Relaxed structures from a DFT study of the reaction BCl3(g) → BCl2* + Cl* (dissociative adsorption; the two halves go to neighbouring atoms of two dimers in one row) at whichever two nearby dimer atoms give the lowest path (bare Ge and bare Ge) on clean Ge(001)-2×1

They can include metastable forms and reference structures, such as a clean host or a free molecule. Learned potentials proposed many of the starting structures, and made any amorphous part.

A slab (BCl3Ge112H32), relaxed in r2SCAN+rVV10 with the first 64 atoms held:
148
Lattice="16.001 0 0 0 16.001 0 0 0 27.5" pbc="T T F"
H 2 0.829 6
H 6 0.829 6
H 10.001 0.829 6
H 14.001 0.829 6
H 2 3.171 6
H 6 3.171 6
H 10.001 3.171 6
H 14.001 3.171 6
H 2 4.829 6
H 6 4.829 6
H 10.001 4.829 6
H 14.001 4.829 6
H 2 7.171 6
H 6 7.171 6
H 10.001 7.171 6
H 14.001 7.171 6
H 2 8.83 6
H 6 8.83 6
H 10.001 8.83 6
H 14.001 8.83 6
H 2 11.172 6
H 6 11.172 6
H 10.001 11.172 6
H 14.001 11.172 6
H 2 12.83 6
H 6 12.83 6
H 10.001 12.83 6
H 14.001 12.83 6
H 2 15.172 6
H 6 15.172 6
H 10.001 15.172 6
H 14.001 15.172 6
Ge 2 2 7
Ge 6 2 7
Ge 10.001 2 7
Ge 14.001 2 7
Ge 2 6 7
Ge 6 6 7
Ge 10.001 6 7
Ge 14.001 6 7
Ge 2 10.001 7
Ge 6 10.001 7
Ge 10.001 10.001 7
Ge 14.001 10.001 7
Ge 2 14.001 7
Ge 6 14.001 7
Ge 10.001 14.001 7
Ge 14.001 14.001 7
Ge 0 2 8.414
Ge 4 2 8.414
Ge 8.001 2 8.414
Ge 12.001 2 8.414
Ge 0 6 8.414
Ge 4 6 8.414
Ge 8.001 6 8.414
Ge 12.001 6 8.414
Ge 0 10.001 8.414
Ge 4 10.001 8.414
Ge 8.001 10.001 8.414
Ge 12.001 10.001 8.414
Ge 0 14.001 8.414
Ge 4 14.001 8.414
Ge 8.001 14.001 8.414
Ge 12.001 14.001 8.414
Ge 4.066 -0.001 9.825
Ge 7.99 0.003 9.83
Ge 12.056 0 9.831
Ge 15.982 -0.002 9.832
Ge 4.018 3.998 9.82
Ge 7.945 4.005 9.828
Ge 12.021 4 9.819
Ge 15.953 3.997 9.815
Ge 4.059 8.001 9.826
Ge 7.96 7.998 9.812
Ge 12.042 8.001 9.823
Ge 15.988 8 9.821
Ge 4.018 12.002 9.824
Ge 7.948 11.996 9.834
Ge 12.018 12 9.825
Ge 15.948 12.005 9.817
Ge 1.975 3.997 11.143
Ge 9.987 4 11.149
Ge 2.028 8.003 11.148
Ge 9.994 8.012 11.126
Ge 1.972 12.003 11.144
Ge 2.033 15.998 11.145
Ge 9.988 12.016 11.165
Ge 10.028 15.992 11.164
Ge 5.97 3.994 11.326
Ge 13.986 3.978 11.307
Ge 6.021 8.007 11.34
Ge 14.019 8.004 11.309
Ge 5.971 12.007 11.328
Ge 13.985 12.029 11.314
Ge 6.032 15.993 11.334
Ge 14.021 15.986 11.342
Ge 2.001 1.999 12.534
Ge 9.987 2.007 12.549
Ge 2 5.998 12.529
Ge 9.927 6.024 12.516
Ge 1.998 10.004 12.538
Ge 9.927 9.982 12.529
Ge 2.002 13.999 12.539
Ge 10.029 14.009 12.565
Ge 14.052 5.987 12.74
Ge 14.038 10.014 12.743
Ge 6 1.996 12.789
Ge 14.007 1.996 12.789
Ge 5.985 5.989 12.784
Ge 6.003 10.018 12.796
Ge 6.025 13.998 12.801
Ge 13.972 13.998 12.828
Ge 11.956 5.949 14.049
Ge 11.93 10.126 14.011
Ge 11.924 1.826 14.137
Ge 3.915 1.868 14.129
Ge 0.09 2.124 14.129
Ge 8.077 2.108 14.145
Ge 0.097 5.865 14.13
Ge 8.066 5.854 14.118
Ge 3.906 6.129 14.126
Ge 3.913 9.878 14.127
Ge 0.085 10.141 14.135
Ge 8.078 10.193 14.145
Ge 8.109 13.827 14.149
Ge 0.081 13.867 14.129
Ge 3.924 14.128 14.126
Ge 11.872 14.061 14.164
Ge 10.918 3.905 14.921
Ge 3.013 3.996 14.916
Ge 0.979 8.006 14.909
Ge 11.091 8.045 14.887
Ge 3.014 12.005 14.922
Ge 0.989 15.992 14.915
Ge 8.995 15.971 14.904
Ge 8.581 8.014 15.182
Ge 11.191 12.019 15.379
Ge 0.619 3.992 15.747
Ge 3.371 8.004 15.739
Ge 3.38 15.997 15.74
Ge 11.373 15.971 15.737
Ge 8.549 4.001 15.761
Ge 0.617 12.008 15.755
Ge 8.618 11.997 15.834
B 12.222 11.778 17.141
Cl 8.247 7.979 17.348
Cl 12.685 10.182 17.711
Cl 12.622 13.157 18.136

A slab (BCl3Ge112H34), relaxed in r2SCAN+rVV10 with the first 64 atoms held:
150
Lattice="16.001 0 0 0 16.001 0 0 0 27.5" pbc="T T F"
H 2 0.829 6
H 6 0.829 6
H 10.001 0.829 6
H 14.001 0.829 6
H 2 3.171 6
H 6 3.171 6
H 10.001 3.171 6
H 14.001 3.171 6
H 2 4.829 6
H 6 4.829 6
H 10.001 4.829 6
H 14.001 4.829 6
H 2 7.171 6
H 6 7.171 6
H 10.001 7.171 6
H 14.001 7.171 6
H 2 8.83 6
H 6 8.83 6
H 10.001 8.83 6
H 14.001 8.83 6
H 2 11.172 6
H 6 11.172 6
H 10.001 11.172 6
H 14.001 11.172 6
H 2 12.83 6
H 6 12.83 6
H 10.001 12.83 6
H 14.001 12.83 6
H 2 15.172 6
H 6 15.172 6
H 10.001 15.172 6
H 14.001 15.172 6
Ge 2 2 7
Ge 6 2 7
Ge 10.001 2 7
Ge 14.001 2 7
Ge 2 6 7
Ge 6 6 7
Ge 10.001 6 7
Ge 14.001 6 7
Ge 2 10.001 7
Ge 6 10.001 7
Ge 10.001 10.001 7
Ge 14.001 10.001 7
Ge 2 14.001 7
Ge 6 14.001 7
Ge 10.001 14.001 7
Ge 14.001 14.001 7
Ge 0 2 8.414
Ge 4 2 8.414
Ge 8.001 2 8.414
Ge 12.001 2 8.414
Ge 0 6 8.414
Ge 4 6 8.414
Ge 8.001 6 8.414
Ge 12.001 6 8.414
Ge 0 10.001 8.414
Ge 4 10.001 8.414
Ge 8.001 10.001 8.414
Ge 12.001 10.001 8.414
Ge 0 14.001 8.414
Ge 4 14.001 8.414
Ge 8.001 14.001 8.414
Ge 12.001 14.001 8.414
Ge 4.059 0.001 9.823
Ge 7.987 0.005 9.821
Ge 12.059 0.001 9.826
Ge 15.983 0 9.828
Ge 4.019 4 9.828
Ge 7.942 3.999 9.826
Ge 12.013 3.996 9.822
Ge 15.944 3.998 9.82
Ge 4.059 7.999 9.824
Ge 7.979 7.999 9.818
Ge 12.049 8 9.824
Ge 15.984 8.002 9.826
Ge 4.014 12.001 9.826
Ge 7.953 12 9.822
Ge 12.021 12.002 9.819
Ge 15.942 12.002 9.822
Ge 2.029 -0.001 11.146
Ge 10.025 0.002 11.147
Ge 1.971 3.999 11.144
Ge 9.974 4 11.15
Ge 2.029 8.001 11.146
Ge 10.014 8 11.142
Ge 1.969 12.003 11.149
Ge 9.985 11.999 11.143
Ge 6.029 0.007 11.322
Ge 5.977 4.004 11.336
Ge 13.976 3.99 11.318
Ge 6.027 7.99 11.328
Ge 14.018 8.007 11.325
Ge 5.982 11.998 11.32
Ge 13.977 12.011 11.326
Ge 14.025 15.995 11.337
Ge 2 1.999 12.535
Ge 10 2.001 12.549
Ge 2 5.999 12.533
Ge 9.964 5.998 12.518
Ge 1.998 10.001 12.538
Ge 9.995 9.998 12.506
Ge 1.998 14.003 12.541
Ge 10.038 14.006 12.511
Ge 5.999 2 12.794
Ge 14.004 1.999 12.793
Ge 6.012 5.997 12.807
Ge 14.021 5.993 12.765
Ge 5.991 9.999 12.777
Ge 14.009 10.01 12.783
Ge 5.99 14.003 12.771
Ge 13.989 14.001 12.807
Ge 3.912 1.872 14.13
Ge 11.923 1.855 14.146
Ge 0.09 2.125 14.13
Ge 8.08 2.146 14.148
Ge 0.089 5.867 14.131
Ge 8.114 5.878 14.128
Ge 11.914 6.017 14.056
Ge 3.913 6.132 14.127
Ge 3.915 9.867 14.129
Ge 8.106 10.014 14.06
Ge 11.886 10.012 14.057
Ge 0.085 10.131 14.135
Ge 0.081 13.866 14.137
Ge 8.102 13.978 14.064
Ge 3.917 14.134 14.131
Ge 11.881 14.092 14.114
Ge 9.045 0.051 14.939
Ge 3.014 4.003 14.916
Ge 10.964 3.95 14.945
Ge 0.985 7.999 14.915
Ge 3.025 11.999 14.909
Ge 0.986 15.994 14.921
Ge 8.752 7.971 15.263
Ge 11.253 8.007 15.321
Ge 8.789 11.992 15.333
Ge 11.28 12.043 15.32
Ge 3.381 0.002 15.747
Ge 0.622 3.996 15.745
Ge 3.378 7.998 15.748
Ge 0.639 11.999 15.749
Ge 11.427 15.969 15.74
Ge 8.581 4.018 15.766
H 11.777 7.966 16.763
H 8.233 12.012 16.764
B 12.005 11.879 17.229
Cl 8.064 8.039 17.343
Cl 13.424 12.782 17.705
Cl 11.257 10.781 18.36

A slab (BCl3Ge112H32), relaxed in r2SCAN+rVV10 with the first 64 atoms held:
148
Lattice="16.001 0 0 0 16.001 0 0 0 27.5" pbc="T T F"
H 2 0.829 6
H 6 0.829 6
H 10.001 0.829 6
H 14.001 0.829 6
H 2 3.171 6
H 6 3.171 6
H 10.001 3.171 6
H 14.001 3.171 6
H 2 4.829 6
H 6 4.829 6
H 10.001 4.829 6
H 14.001 4.829 6
H 2 7.171 6
H 6 7.171 6
H 10.001 7.171 6
H 14.001 7.171 6
H 2 8.83 6
H 6 8.83 6
H 10.001 8.83 6
H 14.001 8.83 6
H 2 11.172 6
H 6 11.172 6
H 10.001 11.172 6
H 14.001 11.172 6
H 2 12.83 6
H 6 12.83 6
H 10.001 12.83 6
H 14.001 12.83 6
H 2 15.172 6
H 6 15.172 6
H 10.001 15.172 6
H 14.001 15.172 6
Ge 2 2 7
Ge 6 2 7
Ge 10.001 2 7
Ge 14.001 2 7
Ge 2 6 7
Ge 6 6 7
Ge 10.001 6 7
Ge 14.001 6 7
Ge 2 10.001 7
Ge 6 10.001 7
Ge 10.001 10.001 7
Ge 14.001 10.001 7
Ge 2 14.001 7
Ge 6 14.001 7
Ge 10.001 14.001 7
Ge 14.001 14.001 7
Ge 0 2 8.414
Ge 4 2 8.414
Ge 8.001 2 8.414
Ge 12.001 2 8.414
Ge 0 6 8.414
Ge 4 6 8.414
Ge 8.001 6 8.414
Ge 12.001 6 8.414
Ge 0 10.001 8.414
Ge 4 10.001 8.414
Ge 8.001 10.001 8.414
Ge 12.001 10.001 8.414
Ge 0 14.001 8.414
Ge 4 14.001 8.414
Ge 8.001 14.001 8.414
Ge 12.001 14.001 8.414
Ge 4.059 0.001 9.822
Ge 7.988 0.004 9.823
Ge 12.059 0 9.826
Ge 15.984 0.001 9.826
Ge 4.017 3.999 9.825
Ge 7.943 4.001 9.827
Ge 12.015 3.997 9.823
Ge 15.944 3.999 9.82
Ge 4.058 7.999 9.823
Ge 7.978 7.999 9.82
Ge 12.05 8.001 9.825
Ge 15.985 8.001 9.825
Ge 4.012 12.002 9.824
Ge 7.953 11.999 9.825
Ge 12.021 12.001 9.822
Ge 15.942 12.002 9.822
Ge 2.03 0 11.146
Ge 10.025 -0.001 11.149
Ge 1.971 4 11.145
Ge 2.029 8.001 11.147
Ge 10.014 7.998 11.147
Ge 1.969 12.002 11.148
Ge 9.978 4 11.15
Ge 9.987 12.002 11.151
Ge 6.028 0.008 11.321
Ge 5.973 4.002 11.332
Ge 13.976 3.991 11.32
Ge 6.024 7.989 11.326
Ge 14.021 8.004 11.324
Ge 5.977 12.001 11.317
Ge 13.978 12.013 11.327
Ge 14.028 15.997 11.334
Ge 2.001 2 12.534
Ge 10 2 12.545
Ge 2.001 6 12.536
Ge 9.955 6.001 12.527
Ge 1.999 10.001 12.539
Ge 9.99 9.997 12.52
Ge 1.999 14.002 12.539
Ge 10.05 14.002 12.525
Ge 5.999 2 12.793
Ge 14.005 1.999 12.791
Ge 6.004 5.993 12.802
Ge 14.022 5.995 12.77
Ge 5.979 10.002 12.77
Ge 14.013 10.005 12.78
Ge 5.987 14.005 12.771
Ge 13.994 14.006 12.805
Ge 3.912 1.872 14.13
Ge 11.922 1.855 14.14
Ge 0.089 2.126 14.13
Ge 8.081 2.147 14.142
Ge 0.09 5.867 14.132
Ge 8.098 5.866 14.123
Ge 11.919 6.033 14.073
Ge 3.913 6.132 14.131
Ge 3.914 9.866 14.132
Ge 8.079 10.027 14.066
Ge 11.901 10.004 14.063
Ge 0.086 10.132 14.135
Ge 0.084 13.867 14.135
Ge 8.092 13.966 14.073
Ge 3.916 14.134 14.13
Ge 11.897 14.102 14.122
Ge 9.038 0.046 14.927
Ge 3.013 4.003 14.917
Ge 10.966 3.955 14.93
Ge 0.985 8 14.915
Ge 3.024 12 14.91
Ge 0.987 15.996 14.918
Ge 8.711 7.969 15.244
Ge 11.305 12.042 15.312
Ge 11.237 8.015 15.364
Ge 8.784 11.991 15.373
Ge 3.38 0.003 15.746
Ge 0.621 3.995 15.747
Ge 0.636 12.001 15.749
Ge 11.42 15.977 15.741
Ge 8.584 4.014 15.761
Ge 3.379 7.998 15.752
B 12.042 11.836 17.212
Cl 7.938 8.025 17.296
Cl 13.385 12.811 17.754
Cl 11.37 10.624 18.275
